Relaxed structures: BaSrAl4O8

One point defect at a time was put into BaSrAl4O8: O vacancy (site 1 of 3); O vacancy (site 3 of 3); H interstitial. The perfect cell has 28 atoms. Its lattice was held, and the atoms relaxed.

BaSrAl4O8 (Imm2), relaxed in PBEsol (our DFT code):
{"group": "Imm2", "cell": {"a": 8.31, "b": 9.086, "c": 5.079}, "sites": [["Al", "8e", 0.2041, 0.3331, 0.975], ["Ba", "2a", 0, 0, 0.0061], ["O", "4c", 0.2098, 0, 0.5863], ["O", "4d", 0, 0.3287, 0.0625], ["O", "8e", 0.2168, 0.3252, 0.628], ["Sr", "2b", 0, 0.5, 0.4557]]}

A neutral O vacancy (site 1 of 3) in BaSrAl4O8 (Imm2), 28-atom cell, relaxed in PBEsol (our DFT code):
27
Lattice="-4.1552 4.543 -2.5395 -4.1552 -4.543 -2.5395 -8.3104 0 5.0791" pbc="T T T"
O -10.028 0 -3.035
Al -5.873 -1.38 -2.422
Al -5.873 1.38 -2.422
O -10.598 -1.574 -0.659
O -10.598 1.574 -0.659
O -2.427 -1.698 -0.628
O -5.941 -1.569 -0.646
O -5.941 1.569 -0.646
O -2.427 1.698 -0.628
O -8.28 -3.01 -0.268
O -8.28 3.01 -0.268
Ba -8.286 0 0.036
Al -9.983 -3.023 0.135
Al -6.567 -3.028 0.11
Al -9.983 3.023 0.135
Al -6.567 3.028 0.11
Sr -12.436 0 0.168
Sr -4.15 0 0.254
O -10.121 -2.959 1.893
O -10.121 2.959 1.893
O -6.553 0 2.115
O -12.486 -1.577 2.164
O -12.486 1.577 2.164
O -10.05 0 2.251
Al -10.813 -1.55 2.691
Al -10.813 1.55 2.691
Ba -8.446 0 4.868

A neutral O vacancy (site 1 of 3) in BaSrAl4O8 (Imm2), 28-atom cell, relaxed in r2SCAN (VASP):
27
Lattice="-4.1758 4.5581 -2.5442 -4.1758 -4.5581 -2.5442 -8.3516 0 5.0883" pbc="T T T"
O -10.111 0 -3.024
Al -5.892 -1.387 -2.424
Al -5.892 1.387 -2.424
O -10.649 -1.604 -0.674
O -5.972 -1.598 -0.658
O -10.649 1.604 -0.674
O -5.972 1.598 -0.658
O -2.432 -1.729 -0.644
O -2.432 1.729 -0.644
O -8.321 -3.019 -0.251
O -8.321 3.019 -0.251
Ba -8.329 0 0.037
Al -10.022 -3.032 0.133
Al -6.61 -3.036 0.11
Al -10.022 3.032 0.133
Al -6.61 3.036 0.11
Sr -12.495 0 0.159
Sr -4.167 0 0.244
O -10.174 -2.943 1.881
O -10.174 2.943 1.881
O -6.553 0 2.131
O -12.546 -1.575 2.191
O -12.546 1.575 2.191
O -10.132 0 2.263
Al -10.873 -1.555 2.694
Al -10.873 1.555 2.694
Ba -8.478 0 4.889

A neutral O vacancy (site 3 of 3) in BaSrAl4O8 (Imm2), 28-atom cell, relaxed in PBEsol (our DFT code):
27
Lattice="-4.1552 4.543 -2.5395 -4.1552 -4.543 -2.5395 -8.3104 0 5.0791" pbc="T T T"
O -6.583 0 -2.984
O -10.039 0.053 -2.894
Al -5.868 -1.522 -2.428
Al -5.862 1.521 -2.427
O -5.947 -1.561 -0.67
O -5.914 1.635 -0.661
O -2.386 1.602 -0.693
O -10.633 -1.578 -0.628
O -2.378 -1.577 -0.65
O -8.294 2.971 -0.296
O -8.261 -2.967 -0.183
Ba -8.222 -0.023 -0.01
Al -10.042 2.956 0.008
Al -6.595 3.051 0.147
Al -9.982 -3.018 0.161
Sr -12.542 -0.076 0.188
Al -6.548 -2.949 0.273
Sr -4.147 0.04 0.28
O -10.155 2.919 1.799
O -10.155 -2.986 1.919
O -10.068 -0.019 2.077
O -6.498 0.024 2.053
O -12.487 -1.584 2.181
O -12.491 1.522 2.159
Al -10.799 1.499 2.619
Al -10.797 -1.522 2.663
Ba -8.333 0 5.06

A neutral O vacancy (site 3 of 3) in BaSrAl4O8 (Imm2), 28-atom cell, relaxed in r2SCAN (VASP):
27
Lattice="-4.1758 4.5581 -2.5442 -4.1758 -4.5581 -2.5442 -8.3516 0 5.0883" pbc="T T T"
O -6.588 0.002 -2.976
O -10.114 0.056 -2.877
Al -5.889 -1.526 -2.434
Al -5.882 1.527 -2.433
O -5.984 -1.588 -0.685
O -2.387 -1.606 -0.664
O -2.392 1.633 -0.709
O -5.948 1.666 -0.676
O -10.68 -1.61 -0.641
O -8.331 2.993 -0.276
O -8.303 -2.981 -0.163
Ba -8.268 -0.017 -0.014
Al -10.077 2.97 0.004
Al -6.633 3.063 0.148
Al -10.022 -3.028 0.161
Sr -12.604 -0.077 0.175
Al -6.589 -2.954 0.271
Sr -4.166 0.044 0.268
O -10.209 2.899 1.784
O -10.212 -2.975 1.909
O -10.147 -0.021 2.098
O -6.502 0.025 2.072
O -12.55 -1.583 2.205
O -12.553 1.525 2.185
Al -10.862 1.503 2.622
Al -10.861 -1.53 2.667
Ba -8.374 -0.003 5.062

A neutral H interstitial in BaSrAl4O8 (Imm2), 28-atom cell, spin-polarized, relaxed in PBEsol (our DFT code):
29
Lattice="-4.1552 4.543 -2.5395 -4.1552 -4.543 -2.5395 -8.3104 0 5.0791" pbc="T T T"
Ba -8.249 0.052 -4.962
O -10.002 0.052 -2.893
O -6.488 0.052 -2.918
Al -5.779 -1.487 -2.393
Al -5.779 1.592 -2.393
O -10.622 -1.536 -0.641
O -5.916 -1.537 -0.633
O -2.278 -1.518 -0.64
O -10.622 1.64 -0.641
O -5.916 1.642 -0.633
O -2.278 1.623 -0.64
O -8.262 -2.92 -0.357
O -8.262 3.025 -0.357
Ba -8.314 0.052 -0.3
Al -6.586 -2.96 0.142
Al -6.586 3.065 0.142
Al -9.92 -2.915 0.173
Sr -4.098 0.052 0.178
Al -9.92 3.02 0.173
Sr -12.37 0.052 0.319
O -10.024 -2.916 1.919
O -10.155 0.052 1.932
O -10.024 3.021 1.919
O -6.435 0.052 2.064
O -12.398 -1.541 2.289
O -12.398 1.646 2.289
H -7.493 0.052 2.449
Al -10.684 -1.458 2.671
Al -10.684 1.563 2.671

A neutral H interstitial in BaSrAl4O8 (Imm2), 28-atom cell, spin-polarized, relaxed in r2SCAN (VASP) (doubtful: this method may have relaxed the cell to another structure than the given one):
29
Lattice="-4.1758 4.5581 -2.5442 -4.1758 -4.5581 -2.5442 -8.3516 0 5.0883" pbc="T T T"
Ba -8.288 0.052 -4.94
O -10.066 0.052 -2.914
O -6.506 0.052 -2.91
Al -5.799 -1.489 -2.42
Al -5.799 1.594 -2.42
O -10.638 -1.571 -0.652
O -5.886 -1.587 -0.668
O -2.315 -1.565 -0.68
O -10.638 1.676 -0.652
O -5.886 1.692 -0.668
O -2.315 1.67 -0.68
O -8.26 -2.902 -0.297
O -8.26 3.007 -0.297
Ba -8.287 0.052 -0.124
Al -9.947 -2.969 0.136
Al -6.579 -2.969 0.145
Al -9.947 3.074 0.136
Al -6.579 3.074 0.145
Sr -12.429 0.052 0.241
Sr -4.117 0.052 0.223
O -10.094 -2.907 1.882
O -10.094 3.012 1.882
O -10.192 0.052 2.005
O -6.329 0.052 1.994
O -12.47 -1.542 2.23
O -12.47 1.647 2.23
Al -10.775 -1.478 2.651
H -7.986 0.052 2.7
Al -10.775 1.583 2.651
